Relaxed point defects in SnBiCuO2S (P4/nmm)

Each is one defect in a periodic cell, named by the atoms that it adds and removes. Nearby atoms may have rearranged, and its site needn't be the most stable one. Unless it was free, the lattice is the bulk crystal's, which may come from another functional.

One O vacancy (Bi16Cu16O31S16Sn16, charge +2), loosely relaxed in r2SCAN+rVV10:
95
Lattice="7.6523 7.6523 0 -7.6523 7.6523 0 0 0 13.3415" pbc="T T T"
Sn 2.868 3.022 1.193
Sn -4.783 6.545 1.188
Sn 2.873 6.736 1.195
Sn 6.715 6.714 1.25
Sn 2.872 10.482 1.191
Sn -0.939 2.851 1.254
Sn -0.969 6.711 1.253
Sn -0.965 10.505 1.252
O 2.876 4.82 2.298
O 0.964 6.707 2.349
O 4.78 6.704 2.349
O 2.874 8.61 2.347
O 0.966 10.514 2.349
O 4.776 10.513 2.349
O 2.872 12.399 2.297
O 1.053 2.789 2.385
O -0.954 4.782 2.377
O -6.595 6.78 2.384
O -2.97 6.781 2.381
O -0.938 8.608 2.415
O 6.686 8.607 2.419
O -2.966 10.44 2.378
O -0.952 12.437 2.375
Bi -2.887 4.767 3.643
Bi 0.977 4.801 3.639
Bi 4.767 4.798 3.645
Bi 0.976 12.419 3.644
Bi 1.002 8.611 3.651
Bi 4.74 8.609 3.653
Bi 0.784 0.958 3.836
Bi -2.692 8.612 3.834
S -0.949 2.865 5.216
S 2.871 2.872 5.232
S -4.78 6.692 5.231
S -0.963 6.701 5.211
S 2.868 6.685 5.218
S -0.964 10.515 5.21
S 2.868 10.533 5.217
S -0.949 14.354 5.216
Cu 0.971 2.871 6.637
Cu -6.681 6.692 6.636
Cu -2.874 6.693 6.635
Cu 0.967 6.699 6.635
Cu 4.777 6.7 6.632
Cu -2.875 10.521 6.635
Cu 0.968 10.515 6.634
Cu 4.778 10.515 6.632
Cu -4.789 4.795 6.709
Cu -0.962 4.785 6.705
Cu 2.863 4.77 6.709
Cu -4.787 8.609 6.709
Cu -0.944 8.609 6.719
Cu 2.864 8.609 6.705
Cu 6.671 8.61 6.728
Cu -0.962 12.433 6.703
S 0.944 0.954 8.081
S -2.865 4.767 8.075
S 0.944 4.795 8.075
S 4.787 4.795 8.074
S -2.859 8.606 8.083
S 0.96 8.607 8.086
S 4.77 8.607 8.087
S 0.944 12.418 8.074
Bi -0.965 2.87 9.697
Bi -4.786 6.701 9.685
Bi -0.954 6.693 9.698
Bi 2.865 6.697 9.7
Bi 6.688 6.691 9.693
Bi -4.785 10.512 9.681
Bi -0.954 10.521 9.696
Bi 2.866 10.517 9.7
O -2.879 2.879 10.989
O 0.952 2.871 10.964
O -4.786 4.786 10.965
O -0.961 4.782 11.007
O 2.866 4.775 10.965
O -2.875 6.689 10.965
O 0.953 6.683 10.992
O 4.775 6.682 10.989
O -4.786 8.609 10.97
O -0.951 8.608 10.971
O 2.866 8.607 10.995
O 6.683 8.606 10.967
O -2.876 10.527 10.965
O 0.953 10.53 10.991
O -0.963 12.433 11.007
O 0.95 14.343 10.964
Sn 0.945 0.955 12.091
Sn -2.884 4.79 12.09
Sn 0.961 4.77 12.092
Sn 4.767 4.773 12.093
Sn -2.868 8.607 12.092
Sn 0.947 8.607 12.113
Sn 4.784 8.607 12.109
Sn 0.962 12.444 12.089

One O vacancy (Bi16Cu16O31S16Sn16, charge +1, atomic moments summing to 0.7 μB), loosely relaxed in r2SCAN+rVV10:
95
Lattice="7.6523 7.6523 0 -7.6523 7.6523 0 0 0 13.3415" pbc="T T T"
Sn -0.946 2.857 1.243
Sn 2.869 2.968 1.222
Sn -4.781 6.596 1.221
Sn -0.962 6.708 1.242
Sn 2.871 6.739 1.218
Sn 6.708 6.708 1.244
Sn -0.962 10.508 1.246
Sn 2.87 10.48 1.215
O 2.873 4.817 2.318
O 2.872 12.401 2.319
O -0.933 0.957 2.389
O 1.003 2.857 2.368
O -0.953 4.782 2.371
O -6.647 6.71 2.367
O -2.913 6.704 2.364
O 0.954 6.711 2.354
O 4.787 6.709 2.352
O -0.977 8.607 2.392
O 2.872 8.611 2.378
O -2.916 10.511 2.364
O 0.956 10.508 2.355
O 4.786 10.509 2.351
O -0.952 12.435 2.371
Bi -2.873 4.763 3.647
Bi 0.96 4.804 3.646
Bi 4.78 4.802 3.646
Bi 0.96 12.416 3.647
Bi 0.952 0.957 3.703
Bi -2.879 8.608 3.7
Bi 0.949 8.609 3.656
Bi 4.787 8.61 3.654
S -0.941 2.87 5.219
S -0.969 6.695 5.221
S 2.869 6.7 5.233
S -0.969 10.523 5.221
S 2.87 10.518 5.233
S -0.94 14.348 5.219
S 2.874 2.884 5.251
S -4.779 6.681 5.251
Cu -2.863 2.865 6.63
Cu 0.962 2.864 6.634
Cu -6.69 6.7 6.634
Cu -2.867 6.699 6.636
Cu 0.958 6.696 6.635
Cu 4.789 6.698 6.629
Cu -2.867 10.516 6.636
Cu 0.959 10.52 6.635
Cu -0.96 4.783 6.703
Cu 2.864 4.787 6.708
Cu -4.787 8.609 6.707
Cu -0.951 8.609 6.707
Cu 2.865 8.609 6.709
Cu 6.677 8.609 6.705
Cu -0.96 12.436 6.703
Cu 2.865 12.431 6.708
S 0.945 0.955 8.092
S -2.868 4.772 8.089
S 0.951 4.789 8.09
S 4.785 4.791 8.089
S -2.863 8.607 8.096
S 0.953 8.607 8.095
S 4.782 8.607 8.092
S 0.951 12.427 8.09
Bi -0.968 2.871 9.695
Bi -4.785 6.703 9.68
Bi -0.95 6.691 9.694
Bi 2.865 6.695 9.698
Bi 6.684 6.69 9.693
Bi -4.784 10.511 9.678
Bi -0.951 10.523 9.694
Bi 2.865 10.519 9.698
O -2.881 2.882 10.992
O 0.953 2.867 10.967
O -4.786 4.788 10.968
O -0.96 4.78 11.005
O 2.865 4.774 10.967
O -2.873 6.692 10.966
O 0.955 6.682 10.993
O 4.772 6.681 10.991
O -4.785 8.608 10.976
O -0.95 8.607 10.974
O 2.865 8.608 10.986
O 6.682 8.606 10.976
O -2.875 10.524 10.966
O 0.955 10.533 10.991
O -0.961 12.435 11.005
O 0.951 14.348 10.967
Sn 0.942 0.955 12.099
Sn -2.885 4.794 12.101
Sn 0.962 4.767 12.102
Sn 4.766 4.769 12.102
Sn -2.863 8.608 12.096
Sn 0.951 8.608 12.114
Sn 4.777 8.608 12.113
Sn 0.962 12.447 12.1

One S vacancy (Bi16Cu16O32S15Sn16, charge +2), loosely relaxed in r2SCAN+rVV10:
95
Lattice="7.6523 7.6523 0 -7.6523 7.6523 0 0 0 13.3415" pbc="T T T"
Sn -0.938 2.858 1.225
Sn -4.787 6.707 1.223
Sn -0.957 6.688 1.193
Sn 2.884 6.689 1.198
Sn -4.788 10.509 1.223
Sn -0.956 10.528 1.198
Sn 2.883 10.528 1.197
Sn -0.939 14.359 1.224
O -2.864 2.872 2.347
O -4.773 4.786 2.349
O 2.878 4.779 2.348
O -2.865 6.694 2.344
O 0.962 6.694 2.32
O 4.79 6.693 2.349
O -0.95 8.607 2.323
O 2.879 8.609 2.328
O -2.866 10.522 2.344
O 0.963 10.522 2.323
O -0.946 0.956 2.369
O 0.961 2.865 2.366
O -0.953 4.782 2.352
O -6.692 6.702 2.366
O -4.781 8.609 2.371
O -0.953 12.437 2.352
Bi -2.865 4.783 3.616
Bi 0.961 4.813 3.603
Bi -6.691 8.611 3.641
Bi -2.833 8.608 3.604
Bi 0.961 8.608 3.615
Bi 4.758 8.609 3.607
Bi -2.866 12.433 3.615
Bi 0.963 12.403 3.602
S -0.94 6.704 5.214
S 2.86 6.702 5.213
S -0.939 10.512 5.213
S 2.859 10.514 5.212
S -0.947 2.852 5.33
S -4.785 6.714 5.332
S 6.706 6.712 5.329
S -4.786 10.503 5.333
Cu 0.961 3.219 6.478
Cu -4.423 8.608 6.529
Cu 6.339 8.608 6.521
Cu 0.962 13.996 6.475
Cu -2.795 6.641 6.632
Cu 4.721 6.637 6.632
Cu 0.965 6.687 6.636
Cu 0.965 10.523 6.635
Cu -2.793 10.571 6.631
Cu 4.72 10.575 6.633
Cu -0.997 4.854 6.706
Cu 2.909 4.856 6.707
Cu -0.975 8.607 6.701
Cu 2.881 8.607 6.698
Cu -0.997 12.361 6.705
Cu 2.908 12.358 6.707
S -2.869 4.782 8.144
S 0.957 4.781 8.137
S 0.957 8.607 8.09
S 4.773 8.607 8.144
S -2.868 12.433 8.144
S 0.957 12.434 8.135
S -2.858 8.607 8.153
Bi -1.002 2.906 9.721
Bi -4.744 6.658 9.718
Bi -0.943 6.705 9.721
Bi 2.854 6.704 9.718
Bi 6.654 6.656 9.721
Bi -0.946 10.507 9.722
Bi 2.855 10.507 9.718
Bi -4.742 10.557 9.716
O -0.953 0.955 10.967
O -2.867 2.877 10.994
O 0.955 2.857 10.954
O -4.776 4.794 10.996
O -0.966 4.768 10.995
O 2.876 4.767 10.997
O -6.698 6.707 10.956
O -2.883 6.685 10.994
O 0.954 6.685 11.009
O 4.787 6.685 10.992
O -4.787 8.609 10.969
O -0.963 8.606 11.005
O 2.87 8.606 11.004
O -2.885 10.53 10.995
O 0.954 10.526 11.007
O -0.966 12.447 10.994
Sn 0.953 0.956 12.096
Sn -2.871 4.781 12.149
Sn 0.953 4.756 12.128
Sn 4.782 4.782 12.147
Sn -2.891 8.606 12.129
Sn 0.952 8.606 12.143
Sn 4.799 8.606 12.123
Sn 0.952 12.457 12.124

One Cu vacancy (Bi16Cu15O32S16Sn16, charge -1), loosely relaxed in r2SCAN+rVV10:
95
Lattice="7.6523 7.6523 0 -7.6523 7.6523 0 0 0 13.3415" pbc="T T T"
Sn -4.777 6.7 1.248
Sn 2.876 6.7 1.241
Sn -4.778 10.517 1.25
Sn 2.875 10.519 1.239
Sn -0.946 2.868 1.259
Sn -0.955 6.697 1.258
Sn -0.956 10.521 1.258
Sn -0.946 14.349 1.252
O -0.94 0.954 2.384
O 0.969 2.869 2.379
O -4.775 4.776 2.361
O -0.951 4.783 2.373
O 2.878 4.791 2.36
O -6.685 6.697 2.379
O -2.872 6.695 2.382
O 0.963 6.702 2.363
O 4.788 6.7 2.364
O -4.778 8.608 2.383
O -0.961 8.609 2.387
O 2.876 8.61 2.371
O -2.873 10.523 2.38
O 0.963 10.517 2.365
O 4.785 10.517 2.363
O -0.951 12.436 2.373
Bi 0.951 8.609 3.648
Bi 4.797 8.611 3.649
Bi -2.879 4.792 3.673
Bi 0.975 4.773 3.668
Bi 4.772 4.773 3.673
Bi -6.67 8.611 3.704
Bi -2.891 8.613 3.706
Bi 0.975 12.448 3.67
S 2.874 2.89 5.205
S -4.779 6.674 5.208
S 2.872 6.701 5.247
S 2.872 10.515 5.246
S -0.943 2.87 5.25
S -0.972 6.695 5.253
S -0.967 10.523 5.25
S -0.94 14.347 5.251
Cu 1.025 2.799 6.633
Cu -2.86 2.874 6.637
Cu 0.956 6.69 6.635
Cu 4.794 6.691 6.635
Cu -6.63 6.764 6.636
Cu -2.926 6.773 6.64
Cu -2.922 10.462 6.638
Cu 0.959 10.527 6.635
Cu -0.938 0.959 6.704
Cu -4.785 4.81 6.696
Cu -0.964 4.783 6.705
Cu 2.864 4.759 6.695
Cu -0.981 8.613 6.705
Cu 2.865 8.609 6.706
Cu -0.959 12.436 6.705
S 0.951 0.956 8.123
S -2.874 4.789 8.091
S 0.956 4.772 8.088
S -2.864 8.609 8.128
S 0.954 8.608 8.094
S 4.782 8.606 8.093
S -2.871 12.426 8.09
S 0.958 12.441 8.089
Bi -4.786 6.727 9.629
Bi -4.782 10.495 9.628
Bi -0.948 2.857 9.663
Bi -0.969 6.709 9.663
Bi 2.866 6.682 9.687
Bi 6.709 6.709 9.664
Bi -0.973 10.509 9.667
Bi 2.871 10.534 9.684
O 0.954 2.862 10.954
O -4.782 4.79 10.958
O -0.959 4.782 10.97
O 2.867 4.774 10.961
O -6.698 6.704 10.954
O -2.875 6.702 10.953
O 0.956 6.698 10.971
O 4.774 6.698 10.969
O -4.786 8.61 10.963
O -0.948 8.608 10.981
O 2.867 8.609 10.97
O 6.685 8.608 10.981
O -2.876 10.517 10.956
O 0.958 10.519 10.969
O 4.774 10.519 10.972
O -0.959 12.435 10.97
Sn 0.956 0.956 12.091
Sn -2.872 4.787 12.084
Sn 0.953 4.779 12.083
Sn 4.779 4.78 12.083
Sn -2.875 8.609 12.086
Sn 0.958 8.608 12.103
Sn 4.774 8.608 12.1
Sn 0.955 12.441 12.08

One Bi vacancy (Bi15Cu16O32S16Sn16, charge -3), relaxed in r2SCAN+rVV10:
95
Lattice="7.6523 7.6523 0 -7.6523 7.6523 0 0 0 13.3415" pbc="T T T"
Sn -0.903 2.823 1.213
Sn -4.825 6.747 1.216
Sn -4.827 10.47 1.217
Sn -0.903 14.395 1.212
Sn -0.958 6.69 1.274
Sn 2.883 6.689 1.273
Sn -0.958 10.526 1.273
Sn 2.883 10.526 1.273
O 0.96 2.995 2.197
O -4.653 8.608 2.205
O 6.576 8.609 2.193
O 0.962 14.22 2.193
O -2.867 2.896 2.373
O -4.748 4.778 2.375
O -0.976 4.79 2.379
O 2.904 4.788 2.376
O -2.86 6.671 2.375
O 0.961 6.685 2.376
O 4.786 6.669 2.373
O -0.961 8.608 2.383
O 2.889 8.608 2.383
O -2.862 10.547 2.375
O 0.962 10.531 2.377
O -0.976 12.429 2.377
Bi 0.962 4.64 3.61
Bi -3.009 8.608 3.615
Bi 4.935 8.608 3.609
Bi 0.963 12.577 3.609
Bi -2.865 4.784 3.656
Bi 0.962 8.607 3.66
Bi -2.864 12.436 3.656
S -0.958 2.878 5.257
S 2.877 2.882 5.26
S -4.774 6.682 5.26
S -0.951 6.694 5.29
S 2.872 6.695 5.29
S -0.951 10.521 5.29
S 2.872 10.52 5.29
S -0.959 14.338 5.256
Cu -0.924 0.955 6.63
Cu 0.96 2.82 6.595
Cu -2.854 2.873 6.634
Cu -6.692 6.743 6.592
Cu -2.874 6.684 6.635
Cu 0.964 6.673 6.636
Cu 4.799 6.689 6.633
Cu -4.825 8.609 6.623
Cu -2.875 10.53 6.633
Cu 0.963 10.542 6.636
Cu -4.782 4.794 6.697
Cu -0.966 4.763 6.695
Cu 2.87 4.769 6.697
Cu -0.979 8.608 6.695
Cu 2.884 8.608 6.697
Cu -0.966 12.453 6.694
S 0.956 4.764 8.13
S -6.695 8.607 8.132
S -2.897 8.607 8.121
S 0.956 8.607 8.121
S 4.811 8.606 8.123
S 0.955 12.451 8.129
S -2.87 4.78 8.154
S -2.869 12.433 8.153
Bi -0.961 2.867 9.682
Bi 2.868 2.868 9.677
Bi -4.785 6.692 9.679
Bi -0.961 6.69 9.68
Bi 2.868 6.691 9.683
Bi 6.691 6.692 9.68
Bi -0.962 10.521 9.681
Bi 2.868 10.52 9.681
O 0.953 2.865 10.981
O -0.958 4.783 10.983
O 2.864 4.782 10.982
O -2.871 6.695 10.976
O 0.951 6.697 10.977
O 4.775 6.694 10.978
O -4.787 8.607 10.986
O -0.955 8.606 10.981
O 2.862 8.606 10.981
O 6.694 8.606 10.99
O -2.872 10.518 10.976
O 0.952 10.515 10.976
O 4.774 10.517 10.978
O -0.959 12.43 10.983
O 2.865 12.429 10.981
O 0.951 14.347 10.983
Sn 0.954 0.954 12.116
Sn -2.875 4.781 12.131
Sn 0.951 4.78 12.126
Sn 4.777 4.779 12.132
Sn -2.874 8.606 12.124
Sn 0.951 8.607 12.118
Sn 4.776 8.605 12.127
Sn 0.951 12.431 12.125

One Sn vacancy (Bi16Cu16O32S16Sn15, charge -2), loosely relaxed in r2SCAN+rVV10:
95
Lattice="7.6523 7.6523 0 -7.6523 7.6523 0 0 0 13.3415" pbc="T T T"
Sn -0.948 2.867 1.207
Sn -4.778 6.7 1.207
Sn -0.946 6.697 1.207
Sn 2.875 6.699 1.209
Sn -4.779 10.521 1.206
Sn -0.945 10.523 1.208
Sn 2.874 10.522 1.208
Sn -0.948 14.353 1.207
O -2.861 2.872 2.342
O -4.775 4.789 2.346
O -0.95 4.778 2.345
O 2.877 4.779 2.347
O -2.867 6.696 2.34
O 4.792 6.697 2.342
O -2.868 10.524 2.339
O -0.95 12.443 2.345
O -0.949 0.958 2.36
O 0.962 2.867 2.353
O -6.691 6.701 2.352
O 0.962 6.696 2.35
O -4.779 8.611 2.357
O -0.948 8.61 2.352
O 2.875 8.611 2.354
O 0.963 10.524 2.351
Bi -2.865 4.785 3.639
Bi 0.961 4.784 3.648
Bi -2.863 8.611 3.645
Bi 4.786 8.61 3.649
Bi -2.865 12.436 3.639
Bi 0.962 12.438 3.648
Bi -6.69 8.61 3.654
Bi 0.961 8.61 3.652
S -0.95 2.866 5.22
S -4.782 6.702 5.218
S -0.954 6.696 5.202
S 2.873 6.695 5.202
S 6.703 6.702 5.22
S -4.782 10.518 5.218
S -0.954 10.525 5.202
S 2.873 10.526 5.202
Cu -2.864 2.879 6.638
Cu 0.965 2.88 6.641
Cu -6.687 6.687 6.641
Cu -2.863 6.689 6.638
Cu 0.963 6.706 6.637
Cu 4.788 6.687 6.638
Cu -2.863 10.53 6.638
Cu 0.964 10.513 6.637
Cu -4.778 4.788 6.708
Cu -0.968 4.782 6.708
Cu 2.874 4.78 6.708
Cu -4.777 8.611 6.708
Cu -0.943 8.61 6.701
Cu 2.849 8.61 6.701
Cu 6.683 8.611 6.708
Cu -0.968 12.439 6.708
S 0.958 0.957 8.087
S -2.871 4.784 8.074
S 0.956 4.809 8.052
S 4.781 4.782 8.074
S -2.842 8.609 8.052
S 0.956 8.609 8.087
S 4.754 8.609 8.05
S 0.956 12.41 8.052
Bi -0.988 6.666 9.705
Bi 2.898 6.665 9.703
Bi -0.987 10.552 9.705
Bi 2.898 10.554 9.703
Bi -0.898 2.808 9.795
Bi -4.844 6.76 9.8
Bi 6.755 6.759 9.794
Bi -4.844 10.458 9.802
O -2.889 2.899 11.024
O 0.953 3.009 10.953
O -4.757 4.769 11.029
O -0.986 4.798 11.028
O 2.897 4.798 11.029
O -2.857 6.668 11.028
O 0.953 6.689 10.964
O 4.765 6.669 11.022
O -4.643 8.608 10.965
O -0.964 8.609 10.97
O 2.874 8.61 10.967
O 6.552 8.61 10.955
O 0.954 10.53 10.964
O -2.856 10.552 11.028
O -0.985 12.422 11.027
O 0.953 14.21 10.953
Sn -2.871 4.782 12.147
Sn 0.953 4.764 12.121
Sn 4.782 4.786 12.146
Sn -2.885 8.609 12.125
Sn 0.955 8.61 12.084
Sn 4.795 8.609 12.12
Sn 0.953 12.455 12.122

One interstitial O atom (Bi16Cu16O33S16Sn16, charge -2), loosely relaxed in r2SCAN+rVV10:
97
Lattice="7.6523 7.6523 0 -7.6523 7.6523 0 0 0 13.3415" pbc="T T T"
O -4.861 8.608 0.011
Sn -0.924 2.869 1.205
Sn -4.765 6.734 1.192
Sn -0.965 6.689 1.215
Sn -4.766 10.481 1.187
Sn -0.964 10.523 1.219
Sn -0.927 14.345 1.205
Sn 2.877 6.667 1.265
Sn 2.878 10.549 1.266
O -0.943 0.955 2.341
O -0.942 8.606 2.345
O -2.836 2.856 2.358
O 0.974 2.855 2.359
O -0.942 4.775 2.365
O -6.681 6.711 2.358
O -2.846 6.705 2.384
O 0.938 6.701 2.366
O 4.815 6.705 2.358
O 2.879 8.607 2.367
O -2.846 10.512 2.384
O 0.941 10.516 2.366
O -0.944 12.439 2.364
O 2.885 4.892 2.505
O -4.755 8.611 2.537
O 2.885 12.328 2.504
Bi 0.95 8.61 3.633
Bi 4.813 8.606 3.63
Bi -2.852 4.771 3.658
Bi 0.969 4.789 3.655
Bi -6.677 8.608 3.658
Bi -2.85 8.609 3.674
Bi -2.852 12.446 3.659
Bi 0.967 12.428 3.653
S -0.962 2.869 5.248
S 2.872 6.711 5.243
S 6.691 6.694 5.248
S 2.873 10.503 5.243
S 2.875 2.884 5.266
S -4.777 6.68 5.266
S -0.936 6.687 5.252
S -0.936 10.526 5.252
Cu 0.957 2.877 6.636
Cu -2.853 6.685 6.637
Cu 0.97 6.701 6.637
Cu 4.782 6.698 6.634
Cu -2.853 10.527 6.637
Cu 0.971 10.511 6.637
Cu 4.782 10.514 6.635
Cu 0.957 14.336 6.637
Cu -0.96 4.778 6.706
Cu 2.862 4.796 6.696
Cu -4.787 8.608 6.705
Cu -0.943 8.607 6.698
Cu 2.863 8.607 6.703
Cu 6.678 8.608 6.696
Cu -0.961 12.437 6.705
Cu 2.862 12.419 6.696
S 0.938 0.955 8.073
S -2.875 4.768 8.087
S 0.955 4.795 8.088
S 4.776 4.791 8.085
S -2.855 8.605 8.073
S 0.965 8.605 8.099
S 4.766 8.606 8.088
S 0.955 12.416 8.087
Bi -0.975 2.873 9.674
Bi 2.86 2.862 9.677
Bi -4.794 6.696 9.68
Bi -0.962 6.697 9.693
Bi 2.863 6.672 9.701
Bi 6.68 6.687 9.671
Bi -0.966 10.517 9.696
Bi 2.86 10.539 9.699
O -4.801 8.607 10.825
O 6.566 8.607 10.82
O -0.873 8.606 10.867
O -2.887 2.891 10.964
O 0.955 2.871 10.962
O -0.965 4.785 10.977
O 2.862 4.779 10.998
O -2.895 6.689 10.976
O 0.956 6.674 10.971
O 4.769 6.669 10.964
O 2.866 8.606 10.97
O -2.9 10.521 10.976
O 0.955 10.537 10.97
O -0.964 12.432 10.979
O 2.864 12.431 10.999
O 0.954 14.341 10.964
Sn -2.876 4.79 12.135
Sn 0.945 4.761 12.121
Sn 0.929 8.606 12.076
Sn 4.798 8.606 12.067
Sn -2.878 12.42 12.132
Sn 0.947 12.449 12.12
Sn 0.952 0.954 12.16
Sn -2.937 8.606 12.159

One interstitial O atom (Bi16Cu16O33S16Sn16, charge -1, atomic moments summing to 0.8 μB), loosely relaxed in r2SCAN+rVV10:
97
Lattice="7.6523 7.6523 0 -7.6523 7.6523 0 0 0 13.3415" pbc="T T T"
O -4.799 8.625 0.119
Sn -0.948 2.868 1.209
Sn -0.945 6.696 1.211
Sn 2.879 6.66 1.241
Sn -0.943 10.518 1.211
Sn 2.878 10.558 1.238
Sn -0.949 14.345 1.207
Sn -4.778 6.771 1.273
Sn -4.778 10.452 1.284
O -6.691 6.724 2.35
O -0.927 8.608 2.343
O 2.879 8.609 2.336
O 6.688 8.607 2.338
O 0.963 2.84 2.351
O -2.862 2.874 2.359
O -0.947 4.782 2.366
O 2.881 4.813 2.441
O -2.86 6.724 2.351
O 0.965 6.69 2.362
O 4.792 6.689 2.362
O -2.86 10.491 2.35
O 0.965 10.526 2.362
O -0.947 12.433 2.367
O 2.879 12.402 2.439
O -4.773 8.609 2.608
Bi 0.971 8.609 3.629
Bi 4.787 8.609 3.624
Bi 0.935 0.954 3.702
Bi -2.859 4.777 3.651
Bi 0.962 4.789 3.652
Bi -2.83 8.606 3.701
Bi -2.857 12.439 3.653
Bi 0.964 12.429 3.651
S -0.971 2.873 5.24
S -0.935 6.686 5.24
S 2.873 6.702 5.228
S 6.681 6.69 5.239
S -0.936 10.527 5.239
S 2.874 10.513 5.228
S 2.872 2.883 5.266
S -4.78 6.679 5.266
Cu 0.947 2.875 6.637
Cu -2.849 6.687 6.638
Cu 0.975 6.693 6.637
Cu 4.776 6.694 6.638
Cu -2.85 10.523 6.638
Cu 0.975 10.518 6.637
Cu 4.776 10.519 6.638
Cu 0.947 14.337 6.637
Cu -0.961 4.779 6.707
Cu 2.861 4.789 6.698
Cu -4.79 8.607 6.704
Cu -0.938 8.607 6.701
Cu 2.864 8.607 6.705
Cu 6.668 8.607 6.702
Cu -0.962 12.435 6.706
Cu 2.861 12.425 6.698
S 0.933 0.953 8.074
S -2.874 4.771 8.086
S 0.954 4.79 8.088
S 4.778 4.788 8.086
S -2.853 8.604 8.075
S 0.97 8.606 8.091
S 4.764 8.606 8.089
S 0.953 12.422 8.087
Bi -0.985 2.872 9.685
Bi -4.793 6.708 9.67
Bi -0.942 6.687 9.685
Bi 2.865 6.666 9.696
Bi 6.667 6.686 9.684
Bi -4.79 10.5 9.669
Bi -0.945 10.524 9.686
Bi 2.865 10.546 9.696
O 6.563 8.606 10.845
O -2.881 6.696 10.95
O -4.793 8.604 10.882
O -0.849 8.606 10.854
O 0.947 14.346 10.949
O -2.895 2.909 10.984
O 0.95 2.863 10.951
O -4.787 4.8 10.982
O -0.961 4.783 11.003
O 2.864 4.757 10.981
O 0.968 6.655 10.984
O 4.757 6.652 10.985
O 2.866 8.607 10.958
O -2.884 10.515 10.955
O 0.966 10.555 10.981
O -0.965 12.429 11.003
Sn 0.948 0.952 12.145
Sn 0.963 4.742 12.112
Sn -2.888 4.817 12.114
Sn -2.879 8.605 12.14
Sn 0.944 8.606 12.072
Sn 4.78 8.607 12.072
Sn -2.89 12.397 12.115
Sn 0.961 12.467 12.111

One interstitial S atom (Bi16Cu16O32S17Sn16, charge -2), relaxed in r2SCAN+rVV10:
97
Lattice="7.6523 7.6523 0 -7.6523 7.6523 0 0 0 13.3415" pbc="T T T"
Sn -0.953 6.699 1.149
Sn 2.879 6.696 1.149
Sn -0.953 10.516 1.149
Sn 2.878 10.52 1.148
Sn -0.95 2.87 1.175
Sn -4.782 6.696 1.173
Sn -4.782 10.519 1.173
Sn -0.951 14.346 1.175
O 0.958 2.915 2.298
O -0.936 4.805 2.256
O 2.863 4.798 2.254
O -2.852 6.711 2.252
O 0.963 6.723 2.289
O 4.771 6.707 2.259
O -4.735 8.607 2.301
O -0.931 8.608 2.303
O 2.859 8.608 2.299
O 6.656 8.608 2.296
O -2.852 10.504 2.252
O 0.963 10.493 2.29
O 4.77 10.509 2.258
O -0.936 12.41 2.255
O 2.862 12.417 2.254
O 0.957 14.3 2.298
Bi 0.96 4.803 3.547
Bi 0.957 12.413 3.547
Bi -2.869 4.785 3.607
Bi -6.693 8.608 3.621
Bi -2.854 8.608 3.551
Bi 0.962 8.607 3.592
Bi 4.773 8.608 3.552
Bi -2.867 12.432 3.609
S -1.105 3.026 5.077
S 3.022 3.026 5.082
S -4.628 6.537 5.081
S -1.107 14.19 5.077
S -0.942 6.706 5.219
S 2.867 6.705 5.218
S -0.943 10.509 5.219
S 2.865 10.509 5.217
Cu 0.938 3.225 6.384
S -6.687 8.602 6.393
Cu 0.938 13.981 6.376
Cu -4.429 8.607 6.455
Cu 6.362 8.628 6.453
Cu -2.898 2.913 6.638
Cu -2.838 6.655 6.638
Cu 0.967 6.678 6.639
Cu 4.764 6.662 6.639
Cu 0.965 10.537 6.638
Cu -2.84 10.56 6.638
Cu -4.753 4.755 6.698
Cu -0.996 4.819 6.7
Cu 2.9 4.811 6.697
Cu -0.985 8.608 6.703
Cu 2.888 8.608 6.703
Cu -1 12.398 6.701
S 0.96 4.72 8.106
S -2.868 4.782 8.128
S -2.914 8.608 8.126
S 0.958 8.607 8.067
S 4.836 8.606 8.115
S -2.87 12.432 8.128
S 0.96 12.493 8.106
S 0.95 0.954 9.114
Bi -0.989 6.664 9.724
Bi 2.896 6.665 9.725
Bi 2.895 10.549 9.724
Bi -0.99 10.551 9.725
Bi -0.918 2.828 9.791
Bi 2.825 2.828 9.79
Bi -4.827 6.733 9.788
Bi 6.733 6.735 9.79
O 0.953 6.701 10.961
O -0.955 8.607 10.965
O 2.864 8.608 10.962
O 0.954 10.514 10.96
O -0.96 4.816 11.058
O 2.87 4.817 11.057
O -2.839 6.69 11.052
O 4.745 6.692 11.053
O -2.84 10.524 11.054
O 4.744 10.523 11.052
O -0.96 12.398 11.058
O 2.869 12.397 11.056
O 0.952 2.971 11.17
O -4.683 8.606 11.172
O 6.589 8.607 11.177
O 0.953 14.242 11.168
Sn 0.954 8.608 12.092
Sn 0.953 0.954 12.167
Sn -2.873 4.781 12.164
Sn 0.954 4.847 12.199
Sn 4.78 4.782 12.166
Sn -2.807 8.606 12.198
Sn 4.712 8.608 12.2
Sn 0.955 12.367 12.198
